Relaxed structures: Fm-3m PbSe(111) on P6322 BaAl2O4(0001)

4 cells of PbSe(111) on 3 of BaAl2O4(0001), with [01-1] along [1-100]; the film is strained by +3.3% and +3.3% in the plane and −4.1% along its normal. The learned potential PET-MAD placed the film on the substrate, for up to three pairs of terminations. DFT then relaxed up to 6 Å on each side of the interface, with the rest of the substrate held and the rest of the film rigid, and the same atoms of each slab alone.

The interface (30 Al, 15 Ba, 60 O, 28 Pb and 28 Se atoms), relaxed in r2SCAN+rVV10:
161
Lattice="0 8.9779 0 -7.7751 -4.489 0 0 0 60.48" pbc="T T F"
O -7.767 1.495 7.601
O -2.584 1.495 7.601
O -5.176 5.984 7.601
Ba -5.188 -0.001 7.86
Ba -0.005 -0.001 7.86
Ba -2.596 4.488 7.86
Al -5.183 -2.992 9.331
Al -2.592 1.497 9.331
Al 0 5.986 9.331
O -6.861 -2.911 9.907
O -4.279 -1.579 9.913
O -7.008 0.008 9.916
O -1.825 0.008 9.916
O -4.269 1.578 9.907
O -6.871 2.909 9.913
O -1.687 2.909 9.913
O -4.417 4.497 9.916
O -1.677 6.066 9.907
Al -2.593 -1.496 10.39
Al -5.184 2.993 10.39
Al -0.001 2.993 10.39
Ba -5.184 0.001 12.13
Ba -0.001 0.001 12.13
O -5.183 2.989 12.131
O 0 2.989 12.131
Ba -2.592 4.49 12.13
O -2.591 7.478 12.131
Al -2.592 -1.496 13.872
Al -5.183 2.993 13.872
Al 0 2.993 13.872
O -6.095 -1.579 14.349
O -3.361 0 14.349
O -6.095 1.579 14.349
O -0.911 1.579 14.349
O -3.503 2.91 14.349
O -5.952 4.489 14.349
O -0.769 4.489 14.349
O -3.503 6.068 14.349
O -0.911 7.399 14.349
Al -5.183 -2.993 14.827
Al -2.592 1.496 14.827
Al 0 5.985 14.827
O -5.183 -2.993 16.566
Ba -5.183 0 16.566
Ba 0 0 16.566
O -2.592 1.496 16.566
Ba -2.592 4.489 16.566
O 0 5.985 16.566
Al -5.183 -2.993 18.305
Al -2.592 1.496 18.305
Al 0 5.985 18.305
O -6.864 -2.91 18.782
O -4.272 -1.579 18.782
O -7.006 0 18.782
O -1.823 0 18.782
O -4.272 1.579 18.782
O -6.864 2.91 18.782
O -1.68 2.91 18.782
O -4.415 4.489 18.782
O -1.68 6.068 18.782
Al -2.592 -1.496 19.26
Al -5.183 2.993 19.26
Al 0 2.993 19.26
O -2.592 -1.496 20.999
Ba -5.183 0 20.999
Ba 0 0 20.999
O -5.183 2.993 20.999
O 0 2.993 20.999
Ba -2.592 4.489 20.999
Al -2.592 -1.496 22.738
Al -5.183 2.993 22.738
Al 0 2.993 22.738
O -6.095 -1.579 23.216
O -3.361 0 23.216
O -6.095 1.579 23.216
O -0.911 1.579 23.216
O -3.503 2.91 23.216
O -5.952 4.489 23.216
O -0.769 4.489 23.216
O -3.503 6.068 23.216
O -0.911 7.399 23.216
Al -5.187 -2.987 23.705
Al -7.766 1.492 23.69
Al -2.596 1.496 23.716
O -5.269 -2.929 25.448
Ba -5.207 0.014 25.368
Ba -0.028 0.016 25.4
O -7.528 1.485 25.404
O -2.623 1.438 25.473
Ba -2.684 4.461 25.486
Al -0.01 6.051 27.114
Al -5.294 -2.947 27.202
Al -2.652 1.546 27.231
O -1.738 6.221 27.156
O -4.37 1.7 27.641
O -1.677 2.924 27.622
O -6.981 3.033 27.645
O -4.546 4.529 27.604
O -6.968 -2.795 27.689
O -4.34 -1.55 27.682
O -7.021 0.109 27.735
O -2.019 -0.003 27.807
Al -2.644 7.338 28.077
Al -5.297 3.101 28.158
Al -0.071 3.127 28.205
Pb -5.005 0.113 29.46
Pb -0.325 0.059 29.527
Se -2.209 6.696 30.384
Se -7.354 -1.19 30.63
Se -5.792 2.88 30.569
Se -2.537 1.35 31.228
Pb -0.007 5.749 32.212
Pb -3.808 3.462 32.648
Pb -3.613 -0.871 32.655
Pb -0.053 1.403 32.86
Se -5.149 1.433 34.247
Se -1.159 3.571 34.339
Se -1.3 7.969 34.327
Se -5.165 5.811 34.49
Pb -6.437 -0.923 36.075
Pb -2.549 1.322 36.075
Pb -6.437 3.566 36.075
Pb -2.549 5.811 36.075
Se -7.733 -3.167 37.776
Se -3.845 -0.923 37.776
Se -7.733 1.322 37.776
Se -3.845 3.566 37.776
Pb -5.141 1.322 39.477
Pb -1.253 3.566 39.477
Pb -5.141 5.811 39.477
Pb -1.253 8.055 39.477
Se -6.437 -0.923 41.178
Se -2.549 1.322 41.178
Se -6.437 3.566 41.178
Se -2.549 5.811 41.178
Pb -7.733 -3.167 42.879
Pb -3.845 -0.923 42.879
Pb -7.733 1.322 42.879
Pb -3.845 3.566 42.879
Se -5.141 1.322 44.58
Se -1.253 3.566 44.58
Se -5.141 5.811 44.58
Se -1.253 8.055 44.58
Pb -6.437 -0.923 46.281
Pb -2.549 1.322 46.281
Pb -6.437 3.566 46.281
Pb -2.549 5.811 46.281
Se -7.682 -3.082 48.031
Se -3.9 -1.018 47.958
Se -3.794 3.652 48.031
Se -0.013 5.715 47.958
Pb -1.233 3.599 49.665
Pb -5.121 5.844 49.665
Pb -5.117 1.362 49.759
Pb -1.229 8.095 49.759
Se -2.633 1.177 51.378
Se -6.521 3.422 51.378
Se -6.346 -0.772 51.507
Se -2.458 5.962 51.507
Pb -3.779 -0.81 52.857
Pb -7.666 1.434 52.857

The strained slab of Fm-3m PbSe(111) alone (28 Pb and 28 Se atoms), relaxed in r2SCAN+rVV10:
56
Lattice="0 8.9779 0 -7.7751 -4.489 0 0 0 38.4" pbc="T T F"
Pb -5.209 1.237 7.583
Pb -1.321 7.971 7.584
Se -2.628 1.218 8.888
Se -6.516 3.463 8.888
Se -6.379 -0.789 8.995
Se -2.492 5.945 8.995
Pb -3.894 -0.974 10.613
Pb -0.007 5.759 10.613
Pb -7.769 -3.196 10.75
Pb -3.882 3.537 10.749
Se -5.096 1.431 12.417
Se -1.305 3.509 12.35
Se -5.193 5.754 12.35
Se -1.209 8.165 12.416
Pb -6.448 -0.91 14.095
Pb -2.561 1.335 14.095
Pb -6.448 3.579 14.095
Pb -2.561 5.824 14.095
Se -7.744 -3.154 15.796
Se -3.857 -0.91 15.796
Se -7.744 1.335 15.796
Se -3.857 3.579 15.796
Pb -5.152 1.335 17.497
Pb -1.265 3.579 17.497
Pb -5.152 5.824 17.497
Pb -1.265 8.068 17.497
Se -6.448 -0.91 19.198
Se -2.561 1.335 19.198
Se -6.448 3.579 19.198
Se -2.561 5.824 19.198
Pb -7.744 -3.154 20.899
Pb -3.857 -0.91 20.899
Pb -7.744 1.335 20.899
Pb -3.857 3.579 20.899
Se -5.152 1.335 22.6
Se -1.265 3.579 22.6
Se -5.152 5.824 22.6
Se -1.265 8.068 22.6
Pb -6.448 -0.91 24.301
Pb -2.561 1.335 24.301
Pb -6.448 3.579 24.301
Pb -2.561 5.824 24.301
Se -3.912 -1.005 25.979
Se -0.024 5.729 25.979
Se -7.693 -3.069 26.052
Se -3.806 3.665 26.052
Pb -1.245 3.612 27.686
Pb -5.132 5.857 27.686
Pb -5.128 1.375 27.78
Pb -1.241 8.108 27.78
Se -2.645 1.19 29.399
Se -6.532 3.435 29.399
Se -6.357 -0.758 29.527
Se -2.47 5.975 29.527
Pb -3.79 -0.797 30.878
Pb -7.678 1.448 30.878

The interface (30 Al, 15 Ba, 60 O, 28 Pb and 28 Se atoms), relaxed in r2SCAN+rVV10:
161
Lattice="0 8.9779 0 -7.7751 -4.489 0 0 0 60.48" pbc="T T F"
Al -5.19 -2.994 7.612
Al -2.599 1.495 7.612
Al -0.007 5.984 7.612
O -6.856 -2.897 7.823
O -4.275 -1.601 7.842
O -7.033 0.004 7.83
O -1.85 0.004 7.83
O -4.264 1.592 7.823
O -6.867 2.888 7.842
O -1.684 2.888 7.842
O -4.442 4.493 7.83
O -1.673 6.081 7.823
Al -2.597 -1.498 8.263
Al -5.188 2.991 8.263
Al -0.005 2.991 8.263
O -7.771 -1.499 10.012
Ba -5.188 -0.001 9.996
Ba -0.004 -0.001 9.996
O -5.179 2.99 10.012
Ba -2.596 4.488 9.996
O -2.587 7.479 10.012
Al -2.592 -1.496 11.751
Al -5.183 2.993 11.751
Al 0 2.993 11.751
O -6.095 -1.579 12.228
O -3.361 0 12.228
O -6.095 1.579 12.228
O -0.911 1.579 12.228
O -3.503 2.91 12.228
O -5.952 4.489 12.228
O -0.769 4.489 12.228
O -3.503 6.068 12.228
O -0.911 7.399 12.228
Al -5.183 -2.993 12.706
Al -2.592 1.496 12.706
Al 0 5.985 12.706
O -5.183 -2.993 14.445
Ba -5.183 0 14.445
Ba 0 0 14.445
O -2.592 1.496 14.445
Ba -2.592 4.489 14.445
O 0 5.985 14.445
Al -5.183 -2.993 16.184
Al -2.592 1.496 16.184
Al 0 5.985 16.184
O -6.864 -2.91 16.662
O -4.272 -1.579 16.662
O -7.006 0 16.662
O -1.823 0 16.662
O -4.272 1.579 16.662
O -6.864 2.91 16.662
O -1.68 2.91 16.662
O -4.415 4.489 16.662
O -1.68 6.068 16.662
Al -2.592 -1.496 17.139
Al -5.183 2.993 17.139
Al 0 2.993 17.139
O -2.592 -1.496 18.878
Ba -5.183 0 18.878
Ba 0 0 18.878
O -5.183 2.993 18.878
O 0 2.993 18.878
Ba -2.592 4.489 18.878
Al -2.592 -1.496 20.618
Al -5.183 2.993 20.618
Al 0 2.993 20.618
O -6.095 -1.579 21.095
O -3.361 0 21.095
O -6.095 1.579 21.095
O -0.911 1.579 21.095
O -3.503 2.91 21.095
O -5.952 4.489 21.095
O -0.769 4.489 21.095
O -3.503 6.068 21.095
O -0.911 7.399 21.095
Al -5.183 -2.993 21.573
Al -2.592 1.496 21.573
Al 0 5.985 21.573
Ba -2.602 4.473 23.235
O -5.042 -2.853 23.306
Ba -5.232 -0.057 23.342
O -2.494 1.669 23.322
O -0.163 5.865 23.314
Ba -0.046 8.93 23.254
Al -5.193 5.909 25.02
Al -2.558 1.419 25.058
Al -0.102 5.869 25.066
O -1.876 -0.188 25.236
O -6.919 -2.98 25.325
O -6.887 2.795 25.327
O -4.506 4.312 25.322
O -4.272 1.39 25.444
O -7.063 -0.085 25.561
O -1.708 5.981 25.762
O -4.302 -1.837 25.882
O -1.686 2.687 25.925
Al -5.23 2.783 25.866
Al -7.706 -1.607 26.134
Al -2.59 7.465 26.129
Ba -7.527 4.372 27.38
O -5.272 2.931 27.595
Ba -3.222 4.391 27.627
O -7.206 -1.852 27.809
O -2.43 -1.005 27.81
Ba -5.119 -0.012 27.963
Pb -0.963 2.47 29.483
Pb -1.549 6.943 29.619
Se -3.999 -2.286 30.728
Se -0.035 0.142 30.794
Se -7.58 -0.024 30.938
Se -3.891 2.279 30.891
Pb -2.676 0.19 32.541
Pb -6.263 2.352 32.544
Pb -2.65 4.541 32.554
Pb -6.447 -2.1 32.666
Se -5.202 0.077 34.285
Se -1.279 2.275 34.269
Se -5.136 4.487 34.304
Se -1.309 6.763 34.332
Pb -7.764 -4.437 35.998
Pb -3.876 -2.193 35.998
Pb -7.764 0.052 35.998
Pb -3.876 2.296 35.998
Se -6.468 -2.193 37.699
Se -2.58 0.052 37.699
Se -6.468 2.296 37.699
Se -2.58 4.541 37.699
Pb -5.172 0.052 39.4
Pb -1.284 2.296 39.4
Pb -5.172 4.541 39.4
Pb -1.284 6.785 39.4
Se -7.764 -4.437 41.101
Se -3.876 -2.193 41.101
Se -7.764 0.052 41.101
Se -3.876 2.296 41.101
Pb -6.468 -2.193 42.802
Pb -2.58 0.052 42.802
Pb -6.468 2.296 42.802
Pb -2.58 4.541 42.802
Se -5.172 0.052 44.503
Se -1.284 2.296 44.503
Se -5.172 4.541 44.503
Se -1.284 6.785 44.503
Pb -7.764 -4.437 46.204
Pb -3.876 -2.193 46.204
Pb -7.764 0.052 46.204
Pb -3.876 2.296 46.204
Se -2.69 0.052 47.881
Se -2.69 4.541 47.881
Se -6.368 -2.194 47.955
Se -6.368 2.295 47.955
Pb -5.133 0.051 49.589
Pb -5.133 4.54 49.589
Pb -1.238 2.295 49.682
Pb -1.238 6.784 49.682
Se -0.156 0.052 51.301
Se -0.156 4.541 51.301
Se -3.7 2.293 51.43
Se -3.7 6.782 51.43
Pb -2.45 0.051 52.781
Pb -2.45 4.54 52.781
